Relaxed structures: Ti10CuSb5

One point defect at a time was put into Ti10CuSb5: Cu-on-Ti antisite (6-fold site); Ti vacancy (15-fold site); Sb vacancy (next to 10 Ti). The perfect cell has 32 atoms. Its lattice was held, and the atoms relaxed.

A neutral Cu-on-Ti antisite (6-fold site) in Ti10CuSb5 (C2), 32-atom cell, relaxed in r2SCAN:
32
Lattice="-5.2366 5.2366 2.6064 5.2366 5.2366 2.6064 0 0 -10.4257" pbc="T T T"
Ti 0.795 2.306 -9.149
Ti 0.002 5.224 -7.762
Ti -2.919 4.45 -6.561
Ti 2.923 6.047 -6.573
Ti -0.777 2.339 -6.493
Sb 1.741 3.518 -6.514
Sb -1.71 6.951 -6.517
Cu 0 0.014 -5.211
Ti 0.018 5.237 -5.213
Sb 5.228 5.237 -5.213
Cu 0 10.459 -5.215
Ti 0.811 2.333 -3.927
Sb -1.71 3.522 -3.908
Ti 2.923 4.426 -3.853
Ti -2.919 6.023 -3.865
Sb 1.741 6.955 -3.912
Ti -0.777 8.134 -3.933
Ti 0.002 5.249 -2.664
Ti -2.947 4.411 -1.352
Ti -0.827 2.3 -1.279
Sb 1.664 3.566 -1.267
Ti 2.94 6.04 -1.34
Sb -1.692 6.91 -1.266
Ti 0.795 8.167 -1.277
Sb -5.232 5.237 0
Cu -0.018 5.237 0
Sb -1.692 3.563 1.266
Ti 2.94 4.433 1.34
Sb 1.664 6.907 1.267
Ti -0.827 8.173 1.279
Ti -2.947 6.062 1.352
Ti 0.811 8.14 3.927

A neutral Cu-on-Ti antisite (6-fold site) in Ti10CuSb5 (C2), 32-atom cell, relaxed in PBEsol:
32
Lattice="-5.2018 5.2017 2.5713 5.2018 5.2017 2.5713 0 0 -10.2851" pbc="T T T"
Ti 0.785 2.293 -9.023
Ti 0.002 5.188 -7.637
Ti -2.902 4.425 -6.471
Ti 2.908 6.006 -6.483
Ti -0.761 2.323 -6.409
Sb 1.743 3.489 -6.425
Sb -1.707 6.913 -6.429
Cu 0 0.012 -5.141
Ti 0.019 5.202 -5.143
Sb 5.195 5.202 -5.143
Cu 0 10.392 -5.145
Ti 0.801 2.314 -3.872
Sb -1.707 3.49 -3.856
Sb 1.743 6.915 -3.86
Ti -0.761 8.08 -3.876
Ti 2.908 4.397 -3.802
Ti -2.902 5.978 -3.815
Ti 0.002 5.216 -2.648
Ti -0.823 2.283 -1.264
Sb 1.653 3.538 -1.26
Ti -2.933 4.383 -1.337
Ti 2.921 5.995 -1.323
Sb -1.686 6.864 -1.256
Ti 0.785 8.111 -1.262
Sb -5.198 5.202 0
Cu -0.015 5.202 0
Sb -1.686 3.539 1.256
Ti 2.921 4.409 1.323
Ti -2.933 6.021 1.337
Sb 1.653 6.865 1.26
Ti -0.823 8.12 1.264
Ti 0.801 8.089 3.872

A neutral Ti vacancy (15-fold site) in Ti10CuSb5 (C2), 32-atom cell, relaxed in r2SCAN:
31
Lattice="-5.2366 5.2366 2.6064 5.2366 5.2366 2.6064 0 0 -10.4257" pbc="T T T"
Sb 0.056 0.112 -7.902
Ti -2.873 4.377 -6.587
Ti 2.88 6.021 -6.586
Sb 1.714 3.529 -6.464
Sb -1.78 6.952 -6.506
Ti -0.792 2.31 -6.413
Ti -0.03 5.246 -5.216
Cu -0.017 10.391 -5.243
Ti 0.768 2.308 -3.928
Sb -1.737 3.522 -3.904
Ti 2.953 4.444 -3.884
Ti -2.91 6.036 -3.852
Sb 1.708 6.93 -3.91
Ti -0.797 8.158 -3.93
Ti -0.032 5.247 -2.61
Ti -0.797 2.324 -1.255
Sb 1.71 3.533 -1.326
Ti -2.908 4.442 -1.319
Ti 2.934 6.031 -1.34
Sb -1.733 6.961 -1.307
Ti 0.767 8.174 -1.281
Ti -0.014 5.295 -0.009
Cu -0.002 10.449 -0.005
Sb -1.605 3.492 1.316
Ti -2.903 6.025 1.324
Sb 1.724 6.964 1.281
Ti -0.805 8.137 1.277
Ti 2.89 4.442 1.355
Ti 0.018 5.307 2.641
Sb -0.002 10.455 2.622
Ti 0.825 8.111 3.925

A neutral Ti vacancy (15-fold site) in Ti10CuSb5 (C2), 32-atom cell, relaxed in PBEsol:
31
Lattice="-5.2018 5.2017 2.5713 5.2018 5.2017 2.5713 0 0 -10.2851" pbc="T T T"
Sb 0.061 0.13 -7.797
Ti 0.007 5.274 -7.677
Ti -2.857 4.351 -6.494
Ti 2.856 5.974 -6.491
Sb 1.702 3.496 -6.385
Sb -1.785 6.91 -6.413
Ti -0.792 2.293 -6.321
Cu -0.012 10.331 -5.171
Ti -0.032 5.209 -5.148
Ti 0.761 2.287 -3.872
Sb 1.694 6.888 -3.857
Ti -0.79 8.119 -3.871
Sb -1.728 3.49 -3.845
Ti 2.945 4.424 -3.842
Ti -2.886 5.989 -3.797
Ti -0.031 5.207 -2.57
Sb 1.706 3.503 -1.308
Ti -2.883 4.415 -1.294
Ti 2.917 5.988 -1.322
Sb -1.724 6.923 -1.29
Ti 0.759 8.13 -1.272
Ti -0.785 2.299 -1.244
Ti -0.016 5.257 -0.011
Cu 0.002 10.379 -0.009
Sb -1.597 3.455 1.301
Ti 2.876 4.414 1.329
Ti -2.881 5.976 1.303
Sb 1.715 6.921 1.262
Ti -0.798 8.086 1.262
Sb -0.001 10.383 2.582
Ti 0.811 8.058 3.872

A neutral Sb vacancy (next to 10 Ti) in Ti10CuSb5 (C2), 32-atom cell, relaxed in r2SCAN:
31
Lattice="-5.2366 5.2366 2.6064 5.2366 5.2366 2.6064 0 0 -10.4257" pbc="T T T"
Ti 0.774 2.28 -9.151
Ti -2.934 4.441 -6.591
Ti 2.876 6.053 -6.617
Ti -0.794 2.332 -6.519
Sb 1.728 3.49 -6.512
Sb -1.732 6.951 -6.522
Ti 0.004 5.225 -5.248
Sb 5.179 5.215 -5.238
Cu -0.025 10.419 -5.217
Sb 1.738 6.93 -3.952
Ti 0.792 2.308 -3.944
Sb -1.708 3.511 -3.888
Ti -2.944 5.988 -3.882
Ti -0.805 8.062 -3.91
Ti 2.877 4.354 -3.843
Ti 0.019 5.27 -2.618
Cu 5.205 5.259 -2.634
Ti -3.143 4.132 -1.419
Ti -1.066 2.117 -1.307
Ti 2.945 6.019 -1.345
Ti 0.772 8.184 -1.276
Sb 1.553 3.557 -1.214
Sb -1.713 6.772 -1.2
Ti 0.802 6.049 0.345
Sb -1.661 3.61 1.157
Ti -0.851 8.174 1.247
Ti 2.921 4.462 1.347
Ti -2.969 6.059 1.367
Ti 0.099 5.324 2.583
Sb 0.004 10.439 2.598
Ti 0.814 8.104 3.906

A neutral Sb vacancy (next to 10 Ti) in Ti10CuSb5 (C2), 32-atom cell, relaxed in PBEsol:
31
Lattice="-5.2018 5.2017 2.5713 5.2018 5.2017 2.5713 0 0 -10.2851" pbc="T T T"
Ti 0.768 2.253 -9.023
Ti -2.914 4.415 -6.505
Ti 2.866 6.02 -6.534
Ti -0.783 2.319 -6.442
Sb 1.726 3.466 -6.422
Sb -1.721 6.911 -6.434
Ti 0.006 5.192 -5.178
Sb 5.142 5.174 -5.165
Cu -0.023 10.341 -5.149
Ti 0.783 2.297 -3.884
Sb 1.734 6.887 -3.9
Ti -0.794 8.003 -3.853
Sb -1.703 3.486 -3.849
Ti 2.857 4.323 -3.785
Ti -2.927 5.946 -3.83
Ti 0.011 5.229 -2.587
Cu 5.166 5.226 -2.597
Ti -3.13 4.096 -1.405
Ti -1.061 2.099 -1.291
Ti 2.919 5.979 -1.321
Ti 0.763 8.123 -1.262
Sb 1.538 3.533 -1.192
Sb -1.711 6.722 -1.181
Ti 0.815 6.03 0.364
Sb -1.637 3.601 1.134
Ti -0.85 8.12 1.234
Ti 2.903 4.437 1.335
Ti -2.963 6.02 1.355
Ti 0.097 5.287 2.553
Sb 0.003 10.37 2.56
Ti 0.818 8.046 3.831
